Relaxed structures: Fm-3m PbS(100) on P63/mmc WSe2(0001)

5 cells of PbS(100) on 9 of WSe2(0001), with [001] along [1-100]; the film is strained by −0.1% and −3.9% in the plane and +0.8% along its normal. The learned potential PET-MAD placed the film on the substrate, for up to three pairs of terminations. DFT then relaxed up to 6 Å on each side of the interface, with the rest of the substrate held and the rest of the film rigid, and the same atoms of each slab alone.

The strained slab of Fm-3m PbS(100) alone (40 Pb and 40 S atoms), relaxed in r2SCAN+rVV10:
80
Lattice="0 5.7146 0 -14.8469 -2.8573 0 0 0 34.56" pbc="T T F"
Pb -14.459 0.437 6.81
Pb -8.521 0.437 6.81
Pb -2.582 0.437 6.81
Pb -11.49 3.294 6.81
Pb -5.551 3.294 6.81
S -14.447 -2.417 6.892
S -11.478 0.441 6.892
S -5.539 0.441 6.892
S -8.509 3.298 6.892
S -2.57 3.298 6.892
S -14.45 0.441 9.616
S -8.511 0.441 9.616
S -2.573 0.441 9.616
S -11.481 3.298 9.616
S -5.542 3.298 9.616
Pb -14.452 -2.415 9.68
Pb -11.483 0.442 9.68
Pb -5.544 0.442 9.68
Pb -8.514 3.299 9.68
Pb -2.575 3.299 9.68
S -14.456 -2.413 12.788
Pb -14.456 0.444 12.788
S -11.487 0.444 12.788
Pb -8.517 0.444 12.788
S -5.548 0.444 12.788
Pb -2.579 0.444 12.788
Pb -11.487 3.301 12.788
S -8.517 3.301 12.788
Pb -5.548 3.301 12.788
S -2.579 3.301 12.788
Pb -14.456 -2.413 15.783
S -14.456 0.444 15.783
Pb -11.487 0.444 15.783
S -8.517 0.444 15.783
Pb -5.548 0.444 15.783
S -2.579 0.444 15.783
S -11.487 3.301 15.783
Pb -8.517 3.301 15.783
S -5.548 3.301 15.783
Pb -2.579 3.301 15.783
S -14.456 -2.413 18.778
Pb -14.456 0.444 18.778
S -11.487 0.444 18.778
Pb -8.517 0.444 18.778
S -5.548 0.444 18.778
Pb -2.579 0.444 18.778
Pb -11.487 3.301 18.778
S -8.517 3.301 18.778
Pb -5.548 3.301 18.778
S -2.579 3.301 18.778
Pb -14.456 -2.413 21.773
S -14.456 0.444 21.773
Pb -11.487 0.444 21.773
S -8.517 0.444 21.773
Pb -5.548 0.444 21.773
S -2.579 0.444 21.773
S -11.487 3.301 21.773
Pb -8.517 3.301 21.773
S -5.548 3.301 21.773
Pb -2.579 3.301 21.773
S -14.45 -2.416 24.943
Pb -14.452 0.442 24.878
S -11.481 0.441 24.943
Pb -8.514 0.442 24.878
S -5.542 0.441 24.943
Pb -2.575 0.442 24.878
Pb -11.483 3.3 24.878
S -8.511 3.298 24.943
Pb -5.544 3.3 24.878
S -2.573 3.298 24.943
Pb -14.46 -2.42 27.75
S -14.448 0.441 27.668
Pb -11.49 0.437 27.75
S -8.509 0.441 27.668
Pb -5.551 0.437 27.75
S -2.571 0.441 27.668
S -11.479 3.298 27.668
Pb -8.521 3.295 27.75
S -5.54 3.298 27.668
Pb -2.582 3.295 27.75
